Relaxed structures: P-6m2 ZrTe(11-20) on Im-3m W(111)

2 cells of ZrTe(11-20) on 3 of W(111), with [1-10-1] along [1-21]; the film is strained by +2.2% and −0.1% in the plane and −0.7% along its normal. The learned potential PET-MAD placed the film on the substrate, for up to three pairs of terminations. DFT then relaxed up to 6 Å on each side of the interface, with the rest of the substrate held and the rest of the film rigid, and the same atoms of each slab alone.

The interface (14 Te, 39 W and 14 Zr atoms), relaxed in r2SCAN+rVV10:
67
Lattice="0 7.7376 0 -6.7009 -3.8688 0 0 0 38.4" pbc="T T F"
W -4.463 -0.004 7.194
W -6.696 3.865 7.194
W -2.229 3.865 7.194
W -6.694 1.286 7.924
W -2.227 1.286 7.924
W -4.461 5.154 7.924
W -6.697 -1.295 8.711
W -4.463 2.573 8.711
W -2.229 6.442 8.711
W -4.463 -0.002 9.681
W -6.697 3.867 9.681
W -2.23 3.867 9.681
W -6.698 1.288 10.597
W -2.231 1.288 10.597
W -4.464 5.157 10.597
W -6.699 -1.29 11.507
W -4.465 2.579 11.507
W -2.232 6.447 11.507
W -4.467 0 12.43
W 0 0 12.43
W -2.234 3.869 12.43
W -6.699 1.289 13.365
W -2.24 1.286 13.352
W -4.46 5.161 13.363
W -6.7 -1.283 14.224
W -4.464 2.582 14.259
W -2.227 6.444 14.255
W -6.698 3.868 15.144
W -4.473 0 15.18
W -2.235 3.868 15.184
W -6.692 1.315 16.116
W -2.243 1.288 16.052
W -4.433 5.137 16.076
W -0.026 2.564 16.898
W -4.458 2.565 17.024
W -2.201 6.438 16.995
W -6.632 -3.828 17.739
W -4.529 -0.03 17.776
W -2.218 3.851 17.886
Zr -2.253 1.172 18.941
Te -6.57 -0.683 19.571
Te -3.262 5.758 19.619
Zr -0.372 6.059 19.712
Te -4.717 2.316 21.399
Zr -2.056 3.572 21.411
Zr -5.405 -2.583 21.583
Te -1.47 0.479 21.63
Te -6.48 -0.498 23.351
Te -3.128 5.363 23.416
Zr -0.273 6.273 23.386
Zr -3.716 0.482 23.485
Zr -5.351 -2.405 25.292
Te -1.432 0.513 25.292
Te -4.782 2.447 25.292
Zr -2 3.398 25.292
Te -6.48 -0.494 27.18
Zr -3.704 0.446 27.162
Te -3.13 5.309 27.18
Zr -0.353 6.249 27.162
Zr -5.35 -2.401 29.074
Te -1.454 0.477 29.08
Te -4.804 2.411 29.08
Zr -1.999 3.402 29.074
Zr -3.983 -0.033 30.357
Zr -0.633 5.77 30.357
Te -6.626 -0.746 31.28
Te -3.276 5.058 31.28

The strained slab of P-6m2 ZrTe(11-20) alone (14 Te and 14 Zr atoms), relaxed in r2SCAN+rVV10:
28
Lattice="0 7.7376 0 -6.7009 -3.8688 0 0 0 25.6" pbc="T T F"
Te -6.575 -0.706 6.827
Te -3.224 5.097 6.827
Zr -3.923 0.017 7.738
Zr -0.573 5.821 7.738
Zr -5.31 -2.385 9.015
Te -1.399 0.52 9.01
Te -4.75 2.455 9.01
Zr -1.96 3.419 9.015
Te -6.44 -0.472 10.924
Zr -3.656 0.481 10.912
Te -3.089 5.331 10.924
Zr -0.305 6.285 10.912
Zr -5.322 -2.404 12.798
Te -1.403 0.514 12.798
Te -4.753 2.448 12.798
Zr -1.971 3.399 12.798
Te -6.451 -0.493 14.687
Zr -3.675 0.447 14.669
Te -3.101 5.31 14.687
Zr -0.325 6.25 14.669
Zr -5.321 -2.4 16.58
Te -1.425 0.477 16.587
Te -4.775 2.412 16.587
Zr -1.97 3.403 16.58
Zr -3.954 -0.032 17.864
Zr -0.604 5.771 17.864
Te -6.597 -0.745 18.786
Te -3.247 5.059 18.786
